Relaxed surfaces of ZrSc4N5 (I4/mmm)

Miller indices refer to the conventional cell with roughly a = 3.2 Å, c = 22.6 Å. A slab's termination, or an adsorbate's site, needn't be the most stable one. Unless it was free, the lattice is the bulk crystal's, which may come from another functional.

A (001) slab with O added as an adsorbate (20 N, 1 O, 16 Sc and 4 Zr atoms), relaxed in r2SCAN with the first 24 atoms held:
41
Lattice="6.388 0 0 0 6.388 0 0 0 24.0781" pbc="T T F"
N 0 0 6.303
N 3.194 0 6.303
Sc 1.597 1.597 6.316
Sc 4.791 1.597 6.316
N 0 3.194 6.303
N 3.194 3.194 6.303
Sc 1.597 4.791 6.316
Sc 4.791 4.791 6.316
Sc 0 0 8.482
Sc 3.194 0 8.482
N 1.597 1.597 8.491
N 4.791 1.597 8.491
Sc 0 3.194 8.482
Sc 3.194 3.194 8.482
N 1.597 4.791 8.491
N 4.791 4.791 8.491
Sc 1.597 1.597 10.696
Sc 4.791 1.597 10.696
Sc 1.597 4.791 10.696
Sc 4.791 4.791 10.696
N 0 0 10.762
N 3.194 0 10.762
N 0 3.194 10.762
N 3.194 3.194 10.762
Zr 0.027 0 13.031
Zr 3.167 0 13.031
N 1.597 1.597 12.996
N 4.791 1.621 13.028
N 1.597 4.791 12.996
N 4.791 4.767 13.028
Zr 0.034 3.194 13.099
Zr 3.16 3.194 13.099
N 3.326 0 15.099
N 6.256 0 15.099
Sc 4.791 1.592 15.262
N 3.215 3.194 15.265
N 6.367 3.194 15.265
Sc 4.791 4.796 15.262
Sc 1.597 1.438 15.651
Sc 1.597 4.95 15.651
O 1.597 0 16.966

A (001) slab (20 N, 16 Sc and 4 Zr atoms), relaxed in r2SCAN with the first 24 atoms held:
40
Lattice="6.388 0 0 0 6.388 0 0 0 24.0781" pbc="T T F"
N 0 0 6.303
N 3.194 0 6.303
Sc 1.597 1.597 6.316
Sc 4.791 1.597 6.316
N 0 3.194 6.303
N 3.194 3.194 6.303
Sc 1.597 4.791 6.316
Sc 4.791 4.791 6.316
Sc 0 0 8.482
Sc 3.194 0 8.482
N 1.597 1.597 8.491
N 4.791 1.597 8.491
Sc 0 3.194 8.482
Sc 3.194 3.194 8.482
N 1.597 4.791 8.491
N 4.791 4.791 8.491
Sc 1.597 1.597 10.696
Sc 4.791 1.597 10.696
Sc 1.597 4.791 10.696
Sc 4.791 4.791 10.696
N 0 0 10.762
N 3.194 0 10.762
N 0 3.194 10.762
N 3.194 3.194 10.762
Zr 0 0 13.002
Zr 3.194 0 13.002
N 1.597 1.597 13.037
N 4.791 1.597 13.039
Zr 0 3.194 13.002
Zr 3.194 3.194 13.002
N 1.597 4.791 13.037
N 4.791 4.791 13.039
Sc 1.597 1.595 15.244
Sc 4.791 1.598 15.243
Sc 1.597 4.793 15.244
Sc 4.791 4.79 15.243
N 0.002 0 15.261
N 3.192 0 15.261
N 3.195 3.194 15.259
N 6.387 3.194 15.259
